Relaxed point defects in RbInSb (C2/m)

Each is one defect in a periodic cell, named by the atoms that it adds and removes. Nearby atoms may have rearranged, and its site needn't be the most stable one. Unless it was free, the lattice is the bulk crystal's, which may come from another functional.

Sb in place of one Rb atom (In16Rb15Sb17, charge -1, atomic moments summing to 0.5 μB), relaxed in r2SCAN+rVV10:
48
Lattice="-12.117 0 -0.0656 4.6283 -9.2032 -7.4929 -4.6283 -9.2032 7.4929" pbc="T T T"
In 0.064 -9.238 -7.167
Sb -5.02 -9.193 -5.756
Sb 1.217 -11.476 -5.647
Rb -2.242 -11.465 -4.887
Rb -2.307 -6.883 -4.943
Sb -8.277 -10.334 -4.448
Rb -5.325 -6.966 -2.804
Rb -5.159 -11.482 -2.68
Rb 0.917 -9.029 -2.737
Rb 0.943 -13.781 -2.579
Rb 0.838 -4.546 -2.61
Sb -8.546 -16.173 -1.866
Sb -2.459 -13.81 -1.828
Sb -8.556 -11.351 -1.789
Sb -2.511 -9.141 -1.811
Sb -8.622 -6.817 -1.766
Sb -2.584 -4.641 -1.833
Sb -8.568 -2.299 -1.821
In -7.46 -13.836 -0.514
In -1.426 -16.157 -0.362
In -1.506 -11.462 -0.396
In -1.486 -2.302 -0.382
In -7.504 -9.057 -0.339
In -1.472 -6.861 -0.323
In -7.543 -4.549 -0.329
In -10.665 -16.158 0.243
In -4.561 -13.86 0.267
In -10.77 -11.397 0.271
In -4.595 -9.173 0.309
In -10.673 -6.847 0.34
In -4.607 -4.589 0.351
In -10.774 -2.289 0.411
Sb -9.593 -13.74 1.534
Sb -3.487 -16.125 1.733
Sb -3.574 -11.52 1.724
Sb -9.622 -9.174 1.751
Sb -3.562 -6.908 1.798
Sb -9.6 -4.548 1.813
Rb -12.961 -13.865 2.559
Rb -6.953 -11.504 2.565
Rb -13.01 -9.227 2.582
Rb -6.933 -6.85 2.625
Rb -12.95 -4.738 2.596
Rb -9.823 -11.534 4.796
Rb -9.799 -6.918 4.823
Rb -3.769 -9.265 4.878
Sb -7.158 -9.212 5.638
In -12.133 -9.241 7.151

Sb in place of one Rb atom (In16Rb15Sb17, charge -3, atomic moments summing to 0.5 μB), relaxed in r2SCAN+rVV10:
48
Lattice="-12.117 0 -0.0656 4.6283 -9.2032 -7.4929 -4.6283 -9.2032 7.4929" pbc="T T T"
In -0.015 -9.277 -7.24
Sb -5.153 -9.133 -5.792
Sb 0.926 -7.095 -5.555
Sb -8.345 -8.41 -5.318
Rb -2.412 -11.373 -4.915
Rb -2.447 -6.97 -4.854
Rb -5.394 -7.013 -2.797
Rb 0.877 -13.832 -2.677
Rb 1.005 -9.243 -2.702
Rb -5.192 -11.542 -2.62
Rb 0.759 -4.55 -2.576
Sb -8.556 -11.518 -1.854
Sb -8.529 -2.373 -1.856
Sb -2.476 -9.235 -1.79
Sb -2.614 -4.694 -1.838
Sb -8.652 -6.813 -1.722
Sb -2.466 -13.889 -1.644
In -1.285 -16.3 -0.432
In -7.486 -13.853 -0.417
In -7.544 -9.177 -0.421
In -1.498 -6.869 -0.377
In -1.431 -11.518 -0.347
In -7.48 -4.602 -0.285
In -10.556 -16.113 0.014
In -10.64 -11.545 0.257
In -4.601 -9.211 0.29
In -4.571 -4.63 0.296
In -10.6 -2.327 0.325
In -4.586 -13.953 0.439
In -10.701 -6.898 0.363
In -1.285 -1.496 0.408
Sb -9.658 -13.875 1.676
Sb -9.584 -9.243 1.743
Sb -3.551 -11.513 1.76
Sb -3.543 -6.942 1.787
Sb -3.683 -2.348 1.822
Sb -9.587 -4.607 1.854
Rb -13.085 -13.934 2.478
Rb -12.956 -9.228 2.537
Rb -13.006 -4.5 2.458
Rb -6.936 -11.61 2.555
Rb -6.89 -6.924 2.616
Rb -9.798 -11.604 4.787
Rb -3.66 -9.277 4.84
Rb -9.634 -6.971 4.834
Sb -12.987 -6.889 5.438
Sb -7.074 -9.336 5.634
In -12.166 -9.181 7.066

Sb in place of one In atom (In15Rb16Sb17, charge -2), relaxed in r2SCAN+rVV10:
48
Lattice="-12.117 0 -0.0656 4.6283 -9.2032 -7.4929 -4.6283 -9.2032 7.4929" pbc="T T T"
In 0.035 -9.212 -7.193
Sb -4.926 -9.192 -5.765
Rb -2.284 -11.524 -4.875
Rb -8.267 -9.204 -4.81
Rb -2.245 -6.894 -4.84
Rb -5.12 -11.494 -2.677
Rb -5.156 -6.902 -2.69
Rb 0.773 -4.518 -2.655
Rb 0.828 -13.833 -2.636
Rb 0.971 -9.254 -2.598
Sb -8.762 -6.749 -1.897
Sb -8.563 -16.08 -1.808
Sb -2.519 -13.83 -1.789
Sb -8.632 -11.613 -1.819
Sb -2.348 -9.194 -1.832
Sb -2.549 -4.56 -1.781
Sb -8.584 -2.297 -1.786
Sb -7.214 -9.169 -0.959
In -1.444 -16.115 -0.35
In -7.542 -4.609 -0.364
In -7.492 -13.824 -0.325
In -1.416 -11.515 -0.316
In -1.441 -6.862 -0.312
In -1.46 -2.281 -0.325
In -10.643 -16.095 0.309
In -4.573 -13.821 0.349
In -4.468 -9.249 0.3
In -4.62 -4.613 0.337
In -10.652 -2.324 0.332
In -10.666 -11.486 0.368
In -10.701 -6.947 0.351
Sb -3.515 -16.155 1.765
Sb -9.577 -13.82 1.79
Sb -3.48 -11.593 1.841
Sb -3.532 -6.828 1.824
Sb -9.597 -4.612 1.785
Sb -3.555 -2.287 1.779
Sb -9.943 -9.21 1.943
Rb -7.002 -11.258 2.296
Rb -7.025 -7.167 2.274
Rb -12.947 -13.812 2.589
Rb -12.962 -4.575 2.587
Rb -13.218 -9.163 2.687
Rb -9.845 -11.502 4.806
Rb -9.804 -6.909 4.801
Rb -3.785 -9.195 4.924
Sb -7.134 -9.21 5.67
In -12.124 -9.194 7.104

Sb in place of one In atom (In15Rb16Sb17, charge +1, atomic moments summing to 0.5 μB), relaxed in r2SCAN+rVV10:
48
Lattice="-12.117 0 -0.0656 4.6283 -9.2032 -7.4929 -4.6283 -9.2032 7.4929" pbc="T T T"
In 0.034 -9.213 -7.165
Sb -4.97 -9.202 -5.796
Rb -8.337 -9.194 -4.968
Rb -2.287 -11.499 -4.909
Rb -2.282 -6.889 -4.912
Rb -5.158 -11.511 -2.728
Rb 0.914 -9.207 -2.674
Rb -5.159 -6.9 -2.731
Rb 0.861 -13.786 -2.63
Rb 0.847 -4.631 -2.628
Sb -2.417 -9.196 -1.889
Sb -8.585 -16.075 -1.839
Sb -2.523 -13.804 -1.807
Sb -8.53 -11.438 -1.785
Sb -8.523 -6.968 -1.771
Sb -2.523 -4.597 -1.803
Sb -8.589 -2.336 -1.828
In -1.451 -16.086 -0.355
In -1.452 -11.5 -0.38
In -1.455 -6.882 -0.369
In -7.493 -13.809 -0.346
Sb -7.427 -9.2 -0.324
In -7.493 -4.571 -0.335
In -1.45 -2.3 -0.345
In -4.398 -9.215 0.2
In -10.668 -16.107 0.276
In -4.596 -13.831 0.298
In -10.704 -11.499 0.318
In -10.705 -6.921 0.327
In -4.596 -4.601 0.305
In -10.668 -2.324 0.283
Sb -9.607 -13.79 1.716
Sb -3.579 -11.501 1.725
Sb -3.58 -6.913 1.732
Sb -9.606 -4.617 1.726
Sb -3.53 -16.094 1.767
Sb -3.534 -2.313 1.772
Sb -9.795 -9.203 1.852
Rb -12.973 -13.789 2.553
Rb -6.961 -11.467 2.628
Rb -13.113 -9.199 2.643
Rb -6.961 -6.93 2.632
Rb -12.98 -4.606 2.56
Rb -9.839 -11.509 4.847
Rb -9.825 -6.912 4.839
Rb -3.78 -9.215 4.906
Sb -7.145 -9.206 5.721
In -12.138 -9.19 7.101

Sb in place of one In atom (In15Rb16Sb17, charge -1, atomic moments summing to 0.5 μB), relaxed in r2SCAN+rVV10:
48
Lattice="-12.117 0 -0.0656 4.6283 -9.2032 -7.4929 -4.6283 -9.2032 7.4929" pbc="T T T"
In 0.033 -9.212 -7.186
Sb -4.928 -9.199 -5.775
Rb -2.277 -11.517 -4.875
Rb -2.253 -6.891 -4.855
Rb -8.267 -9.2 -4.814
Rb -5.124 -11.523 -2.714
Rb -5.139 -6.88 -2.728
Rb 0.836 -13.811 -2.624
Rb 0.956 -9.231 -2.593
Rb 0.811 -4.579 -2.637
Sb -8.588 -16.081 -1.825
Sb -2.521 -13.841 -1.798
Sb -8.603 -11.555 -1.774
Sb -2.372 -9.197 -1.829
Sb -8.66 -6.829 -1.809
Sb -2.536 -4.551 -1.79
Sb -8.605 -2.313 -1.813
Sb -7.133 -9.183 -0.928
In -1.448 -16.116 -0.341
In -7.498 -13.839 -0.329
In -1.419 -11.531 -0.334
In -1.431 -6.85 -0.332
In -7.528 -4.567 -0.34
In -1.458 -2.269 -0.328
In -10.652 -16.104 0.305
In -4.587 -13.846 0.322
In -4.39 -9.23 0.29
In -4.614 -4.585 0.315
In -10.661 -2.318 0.318
In -10.673 -11.466 0.389
In -10.696 -6.963 0.384
Sb -3.52 -16.14 1.781
Sb -9.593 -13.816 1.769
Sb -3.54 -11.575 1.793
Sb -3.564 -6.847 1.779
Sb -9.609 -4.603 1.774
Sb -3.543 -2.288 1.787
Sb -9.938 -9.208 1.962
Rb -7.026 -11.272 2.332
Rb -7.039 -7.131 2.319
Rb -12.965 -13.804 2.588
Rb -12.977 -4.589 2.585
Rb -13.224 -9.183 2.683
Rb -9.854 -11.5 4.807
Rb -9.823 -6.913 4.8
Rb -3.798 -9.204 4.92
Sb -7.149 -9.203 5.682
In -12.136 -9.194 7.092

Sb in place of one In atom (In31Rb32Sb33, charge +2), relaxed in r2SCAN+rVV10:
96
Lattice="-3.1981 2.3008 15.0187 -13.5471 2.3008 -7.5913 6.0585 -16.1055 0.0328" pbc="T T T"
Sb -4.965 -13.799 -5.764
Sb -11.022 -2.295 -5.797
Rb -8.337 -9.177 -4.952
Rb -8.35 -0.006 -4.951
Rb -8.354 -4.602 -4.921
Rb -5.163 -11.48 -2.695
Rb -5.187 -6.894 -2.668
Rb -11.231 -4.619 -2.702
Rb -5.185 -2.309 -2.661
Rb -11.218 -0.028 -2.735
Sb -2.464 -13.82 -1.799
Sb -8.56 -11.546 -1.797
Sb -2.502 -9.209 -1.784
Sb -8.566 -6.949 -1.816
Sb -2.5 -4.605 -1.781
Sb -8.56 -2.322 -1.819
In -7.504 -4.63 -0.359
In -7.488 -0.038 -0.357
Sb -13.585 2.293 -0.385
In 4.615 -13.804 -0.315
In -1.433 -11.495 -0.329
In -7.483 -9.193 -0.322
In -1.442 -6.907 -0.337
In -1.439 -2.319 -0.332
In -4.578 -9.181 0.302
In -10.664 -6.89 0.28
In -4.594 -4.602 0.316
In -10.636 -2.314 0.271
In -4.568 0.003 0.345
In -10.402 2.307 0.335
In 1.481 -11.491 0.363
In 1.462 -6.889 0.353
Sb -9.604 -9.203 1.733
Sb -9.605 -4.599 1.732
Sb 2.533 -13.787 1.806
Sb -3.547 -11.472 1.789
Sb 2.513 -9.19 1.798
Sb -3.544 -6.903 1.762
Sb -3.534 -2.315 1.777
Sb -9.601 -0.02 1.758
Rb -6.929 -6.89 2.633
Rb -0.849 -4.619 2.608
Rb -6.92 -2.336 2.63
Rb -12.976 -0.027 2.641
Rb -0.861 0 2.583
Rb -0.847 -13.795 2.67
Rb -6.921 -11.486 2.673
Rb -0.855 -9.174 2.66
Rb -9.821 -6.902 4.834
Rb -3.777 -4.609 4.844
Rb -3.787 0 4.833
Rb -9.811 2.311 4.849
Rb -9.817 -11.492 4.866
Rb 2.279 -11.482 4.876
Rb -3.747 -9.177 4.889
Rb -9.822 -2.322 4.854
Sb -1.091 -11.481 5.724
Sb -7.136 -9.199 5.712
Sb -1.073 -6.855 5.744
Sb -7.146 -4.614 5.705
Sb -13.199 -2.315 5.679
Sb -7.155 -0.005 5.697
Sb -13.201 2.296 5.67
Sb -1.072 -2.262 5.755
In -6.083 -11.507 7.147
In -12.139 -4.606 7.125
In -6.138 -2.312 7.133
In -12.147 -0.009 7.113
In -0.076 -13.796 7.156
In -0.023 -9.192 7.186
In -6.088 -6.906 7.16
In 0.005 -4.615 7.239
In -3.18 -11.484 7.834
In -9.221 -9.194 7.814
In -3.182 -6.89 7.839
In -9.236 -4.604 7.813
In -3.252 -2.354 7.831
In -9.247 0.01 7.809
In -15.279 2.304 7.781
In 2.812 -13.732 7.865
Sb -8.178 -2.296 9.245
Sb -2.129 0.005 9.21
Sb -8.172 2.316 9.241
Sb -2.115 -9.187 9.274
Sb -8.171 -6.898 9.258
Sb -2.12 -4.582 9.287
Rb -5.486 -9.192 10.102
Rb -5.504 -4.616 10.137
Rb -5.498 0.004 10.125
Rb 0.557 -11.483 10.165
Rb 0.562 -6.912 10.193
Rb -2.29 -11.506 12.376
Rb -2.328 -6.899 12.389
Rb -2.323 -2.319 12.424
Sb -5.703 2.282 13.25
Sb 0.348 -9.203 13.275

One Rb vacancy (In32Rb31Sb32, charge -1), relaxed in r2SCAN+rVV10:
95
Lattice="-3.1981 2.3008 15.0187 -13.5471 2.3008 -7.5913 6.0585 -16.1055 0.0328" pbc="T T T"
Sb -5.082 -13.795 -5.765
Sb -11.031 -2.29 -5.816
Rb -8.354 -9.276 -4.924
Rb -8.352 -4.606 -4.937
Rb -8.364 0.02 -4.934
Rb -5.238 -11.541 -2.711
Rb -5.194 -6.899 -2.657
Rb -11.252 -4.601 -2.7
Rb -5.198 -2.307 -2.668
Rb -11.297 0.044 -2.745
Sb -2.522 -13.808 -1.796
Sb -8.565 -11.484 -1.778
Sb -2.524 -9.217 -1.788
Sb -8.571 -6.915 -1.82
Sb -2.505 -4.597 -1.792
Sb -8.586 -2.298 -1.828
In -1.454 -6.899 -0.354
In -7.508 -4.605 -0.384
In -7.51 -0.003 -0.384
In -13.587 2.291 -0.406
In 4.608 -13.863 -0.301
In -1.451 -11.513 -0.344
In -7.511 -9.203 -0.344
In -1.445 -2.261 -0.329
In 1.462 -11.521 0.349
In -4.602 -9.188 0.323
In -10.66 -6.896 0.286
In 1.459 -6.895 0.345
In -4.592 -4.568 0.313
In -10.666 -2.292 0.285
In -4.593 0.007 0.293
In -10.672 2.309 0.272
Sb -9.598 -4.593 1.727
Sb -3.523 -2.274 1.734
Sb -9.604 0.012 1.725
Sb 2.535 -13.818 1.767
Sb -3.548 -11.502 1.76
Sb -9.608 -9.181 1.758
Sb 2.515 -9.206 1.787
Sb -3.534 -6.88 1.759
Rb -0.84 -13.808 2.622
Rb -6.931 -11.508 2.598
Rb -0.866 -9.196 2.626
Rb -6.915 -6.895 2.609
Rb -0.862 -4.524 2.63
Rb -6.9 -2.291 2.591
Rb -12.99 0.001 2.566
Rb -3.526 0 4.637
Rb -9.813 -11.511 4.834
Rb -9.809 -6.91 4.846
Rb -9.802 -2.289 4.835
Rb -9.811 2.292 4.833
Rb 2.3 -11.509 4.887
Rb -3.758 -9.212 4.863
Rb -3.757 -4.602 4.855
Sb -1.076 -11.51 5.739
Sb -7.134 -9.214 5.699
Sb -1.081 -6.906 5.745
Sb -7.135 -4.609 5.704
Sb -13.188 -2.309 5.673
Sb -7.043 -0.008 5.69
Sb -13.187 2.3 5.666
Sb -1.08 -2.336 5.779
In -6.089 -6.919 7.147
In -12.14 -4.624 7.112
In -12.128 0.001 7.103
In 0.002 -13.806 7.188
In -6.131 -11.509 7.199
In -0.029 -9.21 7.188
In -0.026 -4.617 7.216
In -6.053 -2.317 7.152
In -3.195 -11.5 7.833
In -9.262 -9.21 7.795
In -3.179 -6.898 7.846
In -9.233 -4.599 7.802
In -9.198 0.009 7.768
In -15.311 2.325 7.763
In 2.894 -13.79 7.884
In -3.163 -2.302 7.853
Sb -8.182 -6.899 9.241
Sb -8.175 -2.293 9.237
Sb -8.175 2.304 9.241
Sb -2.124 -9.203 9.288
Sb -2.123 -4.614 9.318
Sb -2.12 0.007 9.3
Rb -5.516 -9.214 10.127
Rb -5.503 -4.603 10.127
Rb -5.5 -0.002 10.116
Rb 0.556 -11.508 10.157
Rb 0.568 -6.914 10.172
Rb -2.338 -11.501 12.387
Rb -2.334 -6.905 12.408
Rb -2.32 -2.288 12.408
Sb -5.72 2.288 13.188
Sb 0.353 -9.222 13.264

One In vacancy (In31Rb32Sb32, charge -3), relaxed in r2SCAN+rVV10:
95
Lattice="-3.1981 2.3008 15.0187 -13.5471 2.3008 -7.5913 6.0585 -16.1055 0.0328" pbc="T T T"
Sb -4.974 -13.809 -5.785
Sb -11.034 -2.275 -5.811
Rb -8.362 -9.212 -4.87
Rb -8.366 -4.568 -4.932
Rb -8.364 0.011 -4.896
Rb -5.186 -6.907 -2.663
Rb -11.255 -4.546 -2.695
Rb -5.201 -11.602 -2.556
Rb -5.205 -2.276 -2.631
Rb -11.271 0.124 -2.591
Sb -2.342 -13.795 -1.879
Sb -8.569 -6.813 -1.853
Sb -8.571 -11.485 -1.799
Sb -2.498 -9.191 -1.815
Sb -2.513 -4.598 -1.791
Sb -8.571 -2.268 -1.839
In -7.559 -9.189 -0.486
In -1.461 -11.506 -0.354
In -7.515 -4.556 -0.382
In -1.436 -2.293 -0.36
In -7.514 0.021 -0.377
In 4.616 -13.812 -0.295
In -1.454 -6.9 -0.349
In -10.671 2.295 0.206
In 1.457 -11.485 0.333
In -4.611 -9.192 0.303
In -10.647 -6.9 0.271
In 1.468 -6.881 0.331
In -4.593 -4.574 0.32
In -10.67 -2.285 0.29
In -4.603 0.011 0.292
Sb -9.584 -9.191 1.706
Sb -9.596 -4.607 1.727
Sb 2.513 -13.799 1.79
Sb -3.465 -11.426 1.788
Sb 2.538 -9.181 1.786
Sb -3.536 -6.878 1.755
Sb -3.513 -2.271 1.752
Sb -9.512 -0.07 1.775
Rb -6.993 -11.758 2.057
Rb -13.038 0.23 2.098
Rb -0.867 -13.807 2.622
Rb -0.828 -9.165 2.642
Rb -6.915 -6.939 2.565
Rb -6.867 -2.342 2.634
Rb -0.865 -4.576 2.685
Rb -0.844 0.011 2.735
Rb -9.782 -11.493 4.75
Rb -3.771 -9.238 4.81
Rb -9.801 -6.913 4.803
Rb -9.803 -2.292 4.811
Rb -9.815 2.285 4.767
Rb 2.318 -11.492 4.926
Rb -3.751 -4.625 4.883
Rb -3.69 0.007 4.927
Sb -13.181 2.302 5.63
Sb -1.078 -11.537 5.727
Sb -7.133 -9.211 5.687
Sb -1.083 -6.982 5.721
Sb -7.139 -4.629 5.703
Sb -13.179 -2.294 5.655
Sb -7.104 -0.007 5.714
Sb -1.094 -2.339 5.755
In -6.076 -11.512 7.128
In -12.125 -4.605 7.11
In -0.069 -4.608 7.097
In -12.127 0.013 7.1
In 0.042 -13.816 7.204
In -0.017 -9.244 7.169
In -6.07 -6.922 7.151
In -6.016 -2.323 7.163
In -15.281 2.309 7.732
In -3.174 -11.501 7.813
In -9.221 -9.199 7.8
In -3.155 -6.915 7.836
In -9.231 -4.611 7.791
In -9.212 0.008 7.785
In 2.971 -13.884 7.9
In -3.083 -2.229 7.866
Sb -8.203 -2.32 9.239
Sb -8.203 2.321 9.238
Sb -2.103 -9.223 9.286
Sb -8.17 -6.901 9.264
Sb -2.106 -4.628 9.28
Sb -2.4 -0.008 9.519
Rb 0.599 -11.542 10.123
Rb -5.49 -9.205 10.146
Rb 0.567 -6.879 10.119
Rb -5.483 -4.567 10.11
Rb -5.701 -0.002 10.176
Rb -2.31 -2.31 12.329
Rb -2.211 -11.499 12.361
Rb -2.311 -6.916 12.384
Sb 0.384 -9.203 13.25
Sb -5.68 2.308 13.219

In in place of one Sb atom (In33Rb32Sb31, charge -2), relaxed in r2SCAN+rVV10:
96
Lattice="-3.1981 2.3008 15.0187 -13.5471 2.3008 -7.5913 6.0585 -16.1055 0.0328" pbc="T T T"
In -12.033 0.137 -7.096
Sb -11.042 -2.355 -5.809
In -4.94 -13.793 -5.482
Rb -8.345 -9.238 -4.944
Rb -8.361 -4.617 -4.935
Rb -8.362 -0.049 -4.923
Rb -5.206 -6.925 -2.678
Rb -11.248 -4.61 -2.699
Rb -5.184 -2.298 -2.654
Rb -11.265 -0.047 -2.668
Rb -5.201 -11.466 -2.622
Sb -2.52 -13.822 -1.798
Sb -8.576 -11.512 -1.806
Sb -2.508 -9.211 -1.768
Sb -8.568 -6.909 -1.812
Sb -2.549 -4.642 -1.815
Sb -8.563 -2.315 -1.797
In -7.521 -9.213 -0.353
In -7.505 -4.616 -0.353
In -7.502 0.002 -0.354
In -13.573 2.288 -0.407
In -1.453 -11.532 -0.336
In -1.449 -6.907 -0.341
In -1.398 -2.348 -0.346
In 1.457 -11.522 0.347
In -4.604 -9.195 0.331
In -10.667 -6.898 0.292
In -4.595 -4.604 0.316
In -10.661 -2.303 0.301
In -4.582 -0.007 0.325
In -10.665 2.297 0.272
In 1.464 -6.926 0.353
Sb -9.609 -9.2 1.75
Sb -9.615 0.005 1.743
Sb 2.506 -13.811 1.798
Sb -3.556 -11.511 1.76
Sb 2.513 -9.232 1.796
Sb -3.541 -6.901 1.774
Sb -9.601 -4.607 1.751
Sb -3.556 -2.316 1.769
Rb -0.87 -13.803 2.643
Rb -0.867 -9.21 2.631
Rb -6.925 -6.906 2.633
Rb -0.86 -4.582 2.628
Rb -6.932 -2.294 2.604
Rb -12.993 0.011 2.599
Rb -0.861 -0.012 2.604
Rb -6.927 -11.511 2.653
Rb -9.822 -2.285 4.844
Rb -9.804 2.341 4.847
Rb -9.804 -11.503 4.925
Rb 2.344 -11.505 4.878
Rb -3.749 -9.235 4.879
Rb -9.813 -6.937 4.915
Rb -3.764 -4.619 4.864
Rb -3.758 0.002 4.852
Sb -1.01 -11.503 5.693
Sb -7.122 -9.222 5.72
Sb -1.079 -6.904 5.741
Sb -7.141 -4.584 5.698
Sb -13.202 -2.31 5.662
Sb -1.099 -2.31 5.749
Sb -7.136 0.01 5.705
Sb -13.179 2.324 5.682
In -6.106 -6.919 7.137
In -12.144 -4.609 7.107
In -12.165 0.017 7.097
In -0.025 -13.793 7.185
In -0.025 -9.217 7.182
In -0.034 -4.608 7.201
In -6.091 -2.293 7.16
In -6.159 -11.506 7.338
In -3.208 -11.493 7.774
In -3.187 -6.901 7.849
In -9.23 -4.567 7.812
In -9.247 0.026 7.808
In 2.876 -13.799 7.886
In -3.183 -2.291 7.853
In -9.176 -9.32 7.955
Sb -8.185 -6.841 9.236
Sb -8.173 2.32 9.245
Sb -2.108 -9.204 9.28
Sb -2.127 -4.59 9.304
Sb -8.183 -2.267 9.259
Sb -2.116 0.007 9.3
Rb -5.496 -9.16 10.139
Rb -5.505 -4.588 10.125
Rb -5.494 0.012 10.148
Rb 0.559 -11.502 10.182
Rb 0.561 -6.901 10.163
Rb -2.338 -11.512 12.392
Rb -2.342 -6.889 12.381
Rb -2.328 -2.259 12.476
Sb 0.319 -9.187 13.245
Sb -5.709 2.296 13.249
In 1.462 -11.482 14.707

One In vacancy (In31Rb32Sb32, charge -2, atomic moments summing to 0.5 μB), relaxed in r2SCAN+rVV10:
95
Lattice="-3.1981 2.3008 15.0187 -13.5471 2.3008 -7.5913 6.0585 -16.1055 0.0328" pbc="T T T"
Sb -4.968 -13.807 -5.779
Sb -11.035 -2.277 -5.808
Rb -8.359 -9.209 -4.864
Rb -8.367 -4.571 -4.939
Rb -8.362 0.002 -4.915
Rb -5.19 -6.899 -2.68
Rb -11.262 -4.556 -2.712
Rb -5.189 -11.562 -2.599
Rb -5.206 -2.29 -2.634
Rb -11.255 0.09 -2.625
Sb -2.357 -13.79 -1.849
Sb -8.534 -11.521 -1.765
Sb -2.497 -9.183 -1.814
Sb -8.57 -6.811 -1.85
Sb -2.518 -4.598 -1.778
Sb -8.571 -2.277 -1.834
In -7.576 -9.189 -0.482
In -7.514 -4.564 -0.37
In -7.499 -0.004 -0.371
In 4.614 -13.813 -0.288
In -1.437 -11.472 -0.348
In -1.451 -6.894 -0.339
In -1.44 -2.295 -0.348
In 1.476 -11.491 0.35
In -4.627 -9.162 0.286
In -10.652 -6.893 0.27
In 1.467 -6.881 0.334
In -4.596 -4.585 0.326
In -10.688 -2.312 0.272
In -4.589 0.015 0.316
In -10.479 2.306 0.258
Sb -9.589 -9.181 1.709
Sb -9.599 -4.6 1.736
Sb 2.515 -13.798 1.81
Sb -3.497 -11.429 1.776
Sb 2.532 -9.188 1.787
Sb -3.532 -6.885 1.77
Sb -3.529 -2.275 1.764
Sb -9.553 -0.055 1.76
Rb -7.012 -11.733 2.115
Rb -13.067 0.218 2.134
Rb -0.853 -13.803 2.646
Rb -6.917 -6.931 2.582
Rb -6.883 -2.338 2.642
Rb -0.832 -9.165 2.654
Rb -0.864 -4.57 2.693
Rb -0.84 0.007 2.736
Rb -9.802 -11.491 4.773
Rb -3.787 -9.228 4.828
Rb -9.809 -6.909 4.812
Rb -9.811 -2.293 4.825
Rb -9.818 2.289 4.798
Rb 2.33 -11.507 4.947
Rb -3.74 -4.602 4.905
Rb -3.696 0.006 4.931
Sb -13.188 2.304 5.636
Sb -1.081 -11.524 5.716
Sb -7.146 -9.213 5.688
Sb -1.088 -6.974 5.72
Sb -7.138 -4.622 5.701
Sb -13.184 -2.291 5.657
Sb -7.115 -0.007 5.705
Sb -1.059 -2.297 5.793
In -6.079 -11.51 7.127
In -6.076 -6.92 7.143
In -12.126 -4.602 7.11
In -0.089 -4.606 7.1
In -12.131 0.014 7.102
In 0.039 -13.809 7.188
In -0.019 -9.236 7.167
In -6.017 -2.316 7.157
In -15.281 2.311 7.741
In -3.174 -11.497 7.81
In -9.222 -9.199 7.807
In -3.163 -6.915 7.838
In -9.23 -4.608 7.789
In -9.215 0.011 7.788
In 2.974 -13.885 7.907
In -3.086 -2.217 7.88
Sb -8.201 -2.315 9.231
Sb -8.197 2.326 9.23
Sb -2.103 -9.222 9.284
Sb -8.173 -6.898 9.259
Sb -2.112 -4.627 9.281
Sb -2.4 0.001 9.534
Rb 0.597 -11.543 10.128
Rb -5.49 -9.192 10.123
Rb 0.56 -6.882 10.127
Rb -5.485 -4.565 10.109
Rb -5.703 0.001 10.182
Rb -2.323 -2.307 12.34
Rb -2.227 -11.498 12.352
Rb -2.31 -6.9 12.379
Sb -5.699 2.307 13.236
Sb 0.37 -9.206 13.26
